Relaxed structures: P6/mmm NdGa2(10-11) on Pbca PdS2(001)

5 cells of NdGa2(10-11) on 4 of PdS2(001), with [10-1-2] along [010]; the film is strained by +3.6% and −1.5% in the plane and −0.5% along its normal. The learned potential PET-MAD placed the film on the substrate, for up to three pairs of terminations. DFT then relaxed up to 6 Å on each side of the interface, with the rest of the substrate held and the rest of the film rigid, and the same atoms of each slab alone.

The interface (50 Ga, 25 Nd, 48 Pd and 96 S atoms), relaxed in r2SCAN+rVV10:
219
Lattice="0 11.1177 0 -10.9599 -5.5589 0 0 0 48" pbc="T T F"
S -7.647 -3.41 6.995
S -6.05 -0.633 6.995
S -7.647 2.149 6.995
S -2.167 2.149 6.995
S -6.05 4.926 6.995
S -0.57 4.926 6.995
S -2.167 7.708 6.995
S -0.57 10.484 6.995
Pd -8.211 -0.015 7.641
Pd -2.731 -0.015 7.641
Pd -5.487 2.764 7.644
Pd -0.007 2.764 7.644
Pd -8.211 5.544 7.641
Pd -2.731 5.544 7.641
Pd -5.487 8.323 7.644
Pd -0.007 8.323 7.644
S -10.381 -4.963 8.227
S -8.796 -2.18 8.226
S -10.381 0.596 8.227
S -4.901 0.596 8.227
S -8.796 3.379 8.226
S -3.316 3.379 8.226
S -4.901 6.155 8.227
S -3.316 8.938 8.226
S -6.056 -2.167 10.737
S -7.643 0.614 10.737
S -2.163 0.614 10.737
S -6.056 3.392 10.737
S -0.577 3.392 10.737
S -7.643 6.173 10.737
S -2.163 6.173 10.737
S -0.577 8.951 10.737
Pd -8.22 -2.779 11.344
Pd -5.48 0 11.344
Pd 0 0 11.344
Pd -8.22 2.779 11.344
Pd -2.74 2.779 11.344
Pd -5.48 5.559 11.344
Pd 0 5.559 11.344
Pd -2.74 8.338 11.344
S -10.386 -3.391 11.961
S -8.794 -0.612 11.961
S -3.314 -0.612 11.961
S -10.386 2.168 11.961
S -4.906 2.168 11.961
S -8.794 4.947 11.961
S -3.314 4.947 11.961
S -4.906 7.726 11.961
S -7.646 -3.391 14.498
S -6.054 -0.612 14.498
S -7.646 2.168 14.498
S -2.166 2.168 14.498
S -6.054 4.947 14.498
S -0.574 4.947 14.498
S -2.166 7.726 14.498
S -0.574 10.506 14.498
Pd -5.48 -2.779 15.115
Pd -8.22 0 15.115
Pd -2.74 0 15.115
Pd -5.48 2.779 15.115
Pd 0 2.779 15.115
Pd -8.22 5.559 15.115
Pd -2.74 5.559 15.115
Pd 0 8.338 15.115
S -10.386 -4.947 15.732
S -8.794 -2.168 15.732
S -10.386 0.612 15.732
S -4.906 0.612 15.732
S -8.794 3.391 15.732
S -3.314 3.391 15.732
S -4.906 6.171 15.732
S -3.314 8.95 15.732
S -6.054 -2.168 18.27
S -7.646 0.612 18.27
S -2.166 0.612 18.27
S -6.054 3.391 18.27
S -0.574 3.391 18.27
S -7.646 6.171 18.27
S -2.166 6.171 18.27
S -0.574 8.95 18.27
Pd -8.22 -2.779 18.887
Pd -5.48 0 18.887
Pd 0 0 18.887
Pd -8.22 2.779 18.887
Pd -2.74 2.779 18.887
Pd -5.48 5.559 18.887
Pd 0 5.559 18.887
Pd -2.74 8.338 18.887
S -10.386 -3.391 19.503
S -8.794 -0.612 19.503
S -3.314 -0.612 19.503
S -10.386 2.168 19.503
S -4.906 2.168 19.503
S -8.794 4.947 19.503
S -3.314 4.947 19.503
S -4.906 7.726 19.503
S -7.646 -3.391 22.041
S -6.054 -0.612 22.041
S -7.646 2.168 22.041
S -2.166 2.168 22.041
S -6.054 4.947 22.041
S -0.574 4.947 22.041
S -2.166 7.726 22.041
S -0.574 10.506 22.041
Pd -10.958 -2.781 22.633
Pd -5.495 -2.775 22.706
Pd -8.218 0.001 22.657
Pd -2.739 0.001 22.656
Pd -5.479 2.78 22.66
Pd -8.209 5.558 22.687
Pd -2.74 5.559 22.657
Pd -0.008 8.342 22.724
S -10.377 -4.946 23.272
S -8.808 -2.167 23.26
S -10.38 0.599 23.294
S -4.904 0.614 23.263
S -8.773 3.386 23.316
S -3.311 3.393 23.287
S -4.894 6.164 23.287
S -3.328 8.948 23.263
S -0.755 9.13 25.278
S -6.087 -2.106 25.405
S -2.045 0.557 25.574
S -7.661 0.731 25.754
S -0.419 3.354 25.759
S -6.165 3.485 25.795
S -7.416 6.24 25.791
S -1.921 6.173 25.786
Pd -5.461 0.004 26.049
Pd -2.602 2.716 26.274
Pd -10.902 5.477 26.315
Pd -8.02 -2.769 26.436
Pd -5.322 5.519 26.409
Pd -2.585 8.292 26.424
Pd -10.862 -0.12 26.645
S -4.811 2.127 26.672
S -3.322 -0.626 26.819
S -10.212 -3.508 26.947
Pd -8.173 2.764 26.885
S -3.171 4.845 26.912
S -8.631 -0.642 27.021
S -10.333 1.985 27.43
S -4.452 7.393 27.541
S -9.062 4.778 27.877
Ga -2.483 2.884 29.045
Nd -6.931 6.257 28.966
Ga -9.129 -2.762 29.23
Nd -4.663 0.74 29.225
Ga -6.911 2.779 29.18
Ga -4.792 -2.365 29.29
Nd -0.318 0.63 29.336
Nd -2.579 6.214 29.345
Ga -0.374 8.35 29.364
Nd -9.091 0.63 29.506
Ga -4.726 3.891 29.911
Ga -0.35 3.904 29.885
Ga -6.967 -1.737 30.038
Ga -2.535 9.373 30.033
Ga -9.121 3.796 30.112
Ga -2.522 0.014 31.711
Ga -0.346 5.534 31.745
Ga -4.735 5.591 31.676
Ga -6.891 -0.011 31.758
Ga -9.11 5.585 31.779
Nd -2.55 3.141 32.23
Nd -6.891 3.167 32.238
Nd -9.149 -2.42 32.262
Nd -4.699 8.704 32.325
Nd -0.347 8.703 32.3
Ga -4.708 0.734 32.649
Ga -9.098 0.673 32.73
Ga -0.352 0.704 32.693
Ga -2.549 6.226 32.709
Ga -6.909 6.277 32.679
Ga -6.916 -3.247 34.529
Ga -9.108 2.312 34.529
Ga -4.724 2.312 34.529
Ga -0.34 2.312 34.529
Ga -2.532 7.871 34.529
Nd -6.916 -0.081 34.985
Nd -2.532 -0.081 34.985
Nd -9.108 5.478 34.985
Nd -4.724 5.478 34.985
Nd -0.341 5.478 34.985
Ga -9.108 -2.475 35.44
Ga -6.916 3.084 35.44
Ga -2.532 3.084 35.44
Ga -4.724 8.643 35.44
Ga -0.34 8.643 35.44
Ga -9.113 -0.919 37.39
Ga -4.729 -0.919 37.39
Ga -6.921 4.64 37.39
Ga -2.537 4.64 37.39
Ga -0.345 10.198 37.39
Nd -6.912 -3.314 37.719
Nd -9.104 2.245 37.719
Nd -4.72 2.245 37.719
Nd -0.336 2.245 37.719
Nd -2.528 7.804 37.719
Ga -6.922 -0.188 38.433
Ga -2.538 -0.188 38.433
Ga -9.114 5.371 38.433
Ga -4.73 5.371 38.433
Ga -0.346 5.371 38.433
Ga -9.116 -3.888 40.157
Ga -6.923 1.671 40.157
Ga -2.54 1.671 40.157
Ga -4.732 7.23 40.157
Ga -0.348 7.23 40.157
Nd -9.114 -0.765 40.688
Nd -4.73 -0.765 40.688
Nd -6.922 4.794 40.688
Nd -2.538 4.794 40.688
Nd -0.346 10.353 40.688
Ga -6.924 -2.852 40.896
Ga -9.116 2.706 40.896
Ga -4.732 2.706 40.896
Ga -0.348 2.706 40.896
Ga -2.54 8.265 40.896

The strained slab of P6/mmm NdGa2(10-11) alone (50 Ga and 25 Nd atoms), relaxed in r2SCAN+rVV10:
75
Lattice="0 11.1177 0 -10.9599 -5.5589 0 0 0 25.6" pbc="T T F"
Ga -9.164 -2.686 6.987
Ga -6.972 2.872 6.986
Ga -2.588 2.872 6.986
Ga -4.78 8.431 6.986
Ga -0.396 8.431 6.987
Nd -9.158 0.767 7.272
Nd -4.774 0.767 7.272
Nd -0.391 0.767 7.272
Nd -6.966 6.326 7.272
Nd -2.582 6.326 7.272
Ga -6.969 -1.668 7.738
Ga -9.161 3.891 7.738
Ga -4.777 3.891 7.738
Ga -0.393 3.891 7.738
Ga -2.585 9.45 7.738
Ga -6.966 0.089 9.513
Ga -2.582 0.089 9.513
Ga -9.158 5.648 9.512
Ga -4.774 5.648 9.512
Ga -0.39 5.647 9.513
Nd -9.156 -2.333 10.102
Nd -4.772 -2.333 10.102
Nd -6.964 3.226 10.102
Nd -2.58 3.226 10.101
Nd -0.388 8.785 10.102
Ga -9.158 0.759 10.521
Ga -4.774 0.759 10.522
Ga -0.39 0.76 10.521
Ga -6.966 6.318 10.521
Ga -2.582 6.318 10.521
Ga -6.967 -3.177 12.35
Ga -9.159 2.382 12.35
Ga -4.775 2.382 12.35
Ga -0.391 2.382 12.35
Ga -2.583 7.941 12.35
Nd -6.967 -0.012 12.805
Nd -2.583 -0.012 12.805
Nd -9.159 5.547 12.805
Nd -4.775 5.547 12.805
Nd -0.391 5.547 12.805
Ga -9.159 -2.405 13.26
Ga -4.775 -2.405 13.26
Ga -6.967 3.153 13.26
Ga -2.583 3.153 13.26
Ga -0.391 8.712 13.26
Ga -9.164 -0.85 15.21
Ga -4.78 -0.85 15.21
Ga -6.972 4.709 15.21
Ga -2.588 4.709 15.21
Ga -0.396 10.268 15.21
Nd -6.962 -3.244 15.539
Nd -9.154 2.314 15.539
Nd -4.77 2.314 15.539
Nd -0.386 2.314 15.539
Nd -2.578 7.873 15.539
Ga -6.972 -0.119 16.254
Ga -2.588 -0.119 16.254
Ga -9.164 5.44 16.254
Ga -4.78 5.44 16.254
Ga -0.396 5.44 16.254
Ga -9.166 -3.818 17.977
Ga -6.974 1.741 17.977
Ga -2.59 1.741 17.977
Ga -4.782 7.3 17.977
Ga -0.398 7.3 17.977
Nd -9.165 -0.695 18.508
Nd -4.781 -0.695 18.508
Nd -6.973 4.864 18.508
Nd -2.589 4.864 18.508
Nd -0.397 10.423 18.508
Ga -6.974 -2.783 18.717
Ga -9.166 2.776 18.717
Ga -4.782 2.776 18.717
Ga -0.398 2.776 18.717
Ga -2.59 8.335 18.717
